Relaxed crystal structures

Zn2MoSiN4 (P63/mmc), relaxed in r2SCAN:
{"group": "P6_3/mmc", "cell": {"a": 2.889, "c": 21.8}, "sites": [["Zn", "4f", "1/3", "2/3", 0.128], ["Mo", "2b", 0, 0, 0.25], ["Si", "2a", 0, 0, 0], ["N", "4f", "1/3", "2/3", 0.0432], ["N", "4f", "1/3", "2/3", 0.6904]]}

Zn2MoSiN4 (P1), relaxed in r2SCAN:
{"group": "P1", "cell": {"a": 5.27, "b": 5.32, "c": 6.427, "alpha": 87.33, "beta": 89.21, "gamma": 89.59}, "sites": [["Zn", "1a", 0, 0, 0], ["Zn", "1a", 0.0006, 0.5353, 0.7716], ["Zn", "1a", 0.4895, 0.1818, 0.253], ["Zn", "1a", 0.5008, 0.6962, 0.5225], ["Mo", "1a", 0.0048, 0.1031, 0.5098], ["Mo", "1a", 0.0077, 0.5178, 0.2907], ["Si", "1a", 0.4946, 0.1928, 0.7734], ["Si", "1a", 0.5027, 0.6825, 0.0098], ["N", "1a", 0.3786, 0.0619, 0.5482], ["N", "1a", 0.3792, 0.5547, 0.2457], ["N", "1a", 0.3915, 0.5051, 0.8003], ["N", "1a", 0.3922, 0.9974, 0.9851], ["N", "1a", 0.8278, 0.1901, 0.7571], ["N", "1a", 0.8314, 0.6638, 0.0208], ["N", "1a", 0.8664, 0.1828, 0.236], ["N", "1a", 0.888, 0.728, 0.4986]]}

Zn2MoSiN4 (Pc), relaxed in r2SCAN:
{"group": "Pc", "cell": {"a": 10.799, "b": 6.041, "c": 5.156, "beta": 99.76}, "sites": [["Mo", "2a", 0.0032, 0.1274, 0.6664], ["Mo", "2a", 0, 0.6221, 0.667], ["N", "2a", 0.1206, 0.1312, 0.0442], ["N", "2a", 0.1084, 0.6225, 0.0366], ["Si", "2a", 0.2874, 0.1234, 0.0983], ["Zn", "2a", 0.2897, 0.6254, 0.0903], ["N", "2a", 0.3352, 0.0995, 0.7984], ["N", "2a", 0.3639, 0.6497, 0.7579], ["Zn", "2a", 0.5238, 0.1235, 0.8392], ["Si", "2a", 0.5276, 0.6307, 0.8252], ["N", "2a", 0.5787, 0.5998, 0.1644], ["N", "2a", 0.5965, 0.1443, 0.2164], ["Zn", "2a", 0.7718, 0.1236, 0.2525], ["Zn", "2a", 0.7623, 0.6257, 0.2473], ["N", "2a", 0.8792, 0.128, 0.9534], ["N", "2a", 0.8756, 0.6216, 0.9577]]}

Zn2MoSiN4 (Pm), relaxed in r2SCAN:
{"group": "Pm", "cell": {"a": 10.538, "b": 2.997, "c": 5.315, "beta": 89.58}, "sites": [["Mo", "1a", 0.995, 0, 0.712], ["Mo", "1b", -0.006, 0.5, 0.1349], ["N", "1a", 0.1199, 0, 0.0378], ["N", "1b", 0.0798, 0.5, 0.5147], ["Si", "1a", 0.2856, 0, 0.0225], ["Zn", "1b", 0.2697, 0.5, 0.5144], ["N", "1a", 0.3533, 0, 0.3186], ["N", "1b", 0.3259, 0.5, 0.8707], ["Si", "1a", 0.5199, 0, 0.3252], ["Zn", "1b", 0.5181, 0.5, 0.8352], ["N", "1a", 0.5826, 0, 0.0306], ["N", "1b", 0.5736, 0.5, 0.4763], ["Zn", "1a", 0.7604, 0, 0.0165], ["Zn", "1b", 0.763, 0.5, 0.4868], ["N", "1a", 0.8776, 0, 0.3324], ["N", "1b", 0.8603, 0.5, 0.8225]]}

Zn2MoSiN4 (Pm), relaxed in r2SCAN:
{"group": "Pm", "cell": {"a": 10.776, "b": 2.959, "c": 5.251, "beta": 98.43}, "sites": [["Mo", "1a", 0, 0, 0.667], ["Mo", "1b", 0.0037, 0.5, 0.1705], ["N", "1a", 0.1214, 0, 0.0338], ["N", "1b", 0.1079, 0.5, 0.5367], ["Si", "1a", 0.2882, 0, 0.0969], ["Zn", "1b", 0.2883, 0.5, 0.6077], ["N", "1a", 0.3658, 0, 0.8294], ["N", "1b", 0.3336, 0.5, 0.2595], ["Si", "1a", 0.5293, 0, 0.8707], ["Zn", "1b", 0.5217, 0.5, 0.352], ["N", "1a", 0.5944, 0, 0.1836], ["N", "1b", 0.5817, 0.5, 0.7291], ["Zn", "1a", 0.7693, 0, 0.263], ["Zn", "1b", 0.7657, 0.5, 0.7666], ["N", "1a", 0.8807, 0, 0.9643], ["N", "1b", 0.8748, 0.5, 0.4689]]}

Zn2MoSiN4 (Pca21), relaxed in r2SCAN:
{"group": "Pca2_1", "cell": {"a": 6.075, "b": 11.107, "c": 5.167}, "sites": [["Mo", "4a", 0.3745, 0.0031, 0.333], ["N", "4a", 0.3788, 0.1179, -0.0022], ["N", "4a", 0.8722, 0.0997, 0.0008], ["Si", "4a", 0.3749, 0.2725, 0], ["Zn", "4a", 0.8719, 0.2706, 0.01], ["N", "4a", 0.3492, 0.3265, 0.3175], ["N", "4a", 0.8995, 0.3425, 0.366], ["Zn", "4a", 0.3807, 0.4938, 0.342]]}

Zn2MoSiN4 (Pc), relaxed in r2SCAN:
{"group": "Pc", "cell": {"a": 21.37, "b": 6.037, "c": 5.152, "beta": 85.73}, "sites": [["Mo", "2a", 0.0015, 0.1268, 0.666], ["Mo", "2a", -0.0004, 0.6228, 0.6677], ["N", "2a", 0.0601, 0.1303, 0.984], ["N", "2a", 0.0538, 0.6226, 0.9821], ["Si", "2a", 0.1432, 0.1223, 0.9539], ["Zn", "2a", 0.1444, 0.6253, 0.9454], ["N", "2a", 0.1681, 0.0992, 0.6302], ["N", "2a", 0.1808, 0.6517, 0.5744], ["Zn", "2a", 0.2623, 0.1233, 0.5785], ["Si", "2a", 0.2622, 0.6264, 0.565], ["N", "2a", 0.2858, 0.6008, 0.8774], ["N", "2a", 0.3011, 0.1506, 0.9228], ["Si", "2a", 0.3824, 0.1268, 0.8805], ["Zn", "2a", 0.3804, 0.6239, 0.8682], ["N", "2a", 0.405, 0.102, 0.5526], ["N", "2a", 0.4207, 0.6468, 0.5008], ["Zn", "2a", 0.4995, 0.1244, 0.4991], ["Si", "2a", 0.5022, 0.6295, 0.4846], ["N", "2a", 0.5282, 0.5999, 0.7971], ["N", "2a", 0.5358, 0.1442, 0.8402], ["Zn", "2a", 0.6233, 0.1253, 0.7861], ["Zn", "2a", 0.6198, 0.6247, 0.785], ["N", "2a", 0.6763, 0.129, 0.4326], ["N", "2a", 0.6771, 0.6208, 0.4365], ["Mo", "2a", 0.7384, 0.1256, 0.0823], ["Mo", "2a", 0.7389, 0.6246, 0.083], ["N", "2a", 0.7945, 0.1243, 0.398], ["N", "2a", 0.7947, 0.6255, 0.4002], ["Zn", "2a", 0.8834, 0.1231, 0.3702], ["Zn", "2a", 0.8833, 0.6268, 0.3716], ["N", "2a", 0.9398, 0.1237, 0.0181], ["N", "2a", 0.9373, 0.6264, 0.0194]]}

Zn2MoSiN4 (R3m), relaxed in r2SCAN:
{"group": "R3m", "cell": {"a": 2.967, "c": 33.109}, "sites": [["Mo", "3a", 0, 0, 0], ["N", "3a", 0, 0, 0.7049], ["Si", "3a", 0, 0, 0.7555], ["N", "3a", 0, 0, 0.1075], ["Zn", "3a", 0, 0, 0.1744], ["N", "3a", 0, 0, 0.8706], ["Zn", "3a", 0, 0, 0.573], ["N", "3a", 0, 0, 0.6304]]}

Zn2MoSiN4 (Cm), relaxed in r2SCAN:
{"group": "Cm", "cell": {"a": 5.196, "b": 9.006, "c": 10.794, "beta": 99.7}, "sites": [["Mo", "2a", 0.667, 0, 0], ["Mo", "4b", 0.6694, 0.3323, -0.0008], ["N", "2a", 0.0515, 0, 0.1239], ["N", "4b", 0.0371, 0.3318, 0.1055], ["Si", "2a", 0.0962, 0, 0.294], ["Zn", "4b", 0.0945, 0.3323, 0.2859], ["N", "2a", 0.8085, 0, 0.3434], ["N", "4b", 0.7731, 0.3488, 0.3639], ["Zn", "2a", 0.8378, 0, 0.5219], ["Si", "4b", 0.8345, 0.3361, 0.5239], ["N", "2a", 0.2363, 0, 0.5905], ["N", "4b", 0.1692, 0.312, 0.5826], ["Zn", "2a", 0.2568, 0, 0.7707], ["Zn", "4b", 0.2524, 0.3324, 0.7659], ["N", "2a", 0.9559, 0, 0.874], ["N", "4b", 0.9589, 0.3323, 0.8732]]}

ZnMoN2 (P3m1), relaxed in r2SCAN:
{"group": "P3m1", "cell": {"a": 2.916, "c": 11.069}, "sites": [["Mo", "1a", 0, 0, 0], ["N", "1b", "1/3", "2/3", 0.1096], ["Zn", "1b", "1/3", "2/3", 0.2781], ["N", "1c", "2/3", "1/3", 0.393], ["Mo", "1a", 0, 0, 0.5118], ["N", "1c", "2/3", "1/3", 0.6265], ["Zn", "1a", 0, 0, 0.7607], ["N", "1b", "1/3", "2/3", 0.8813]]}
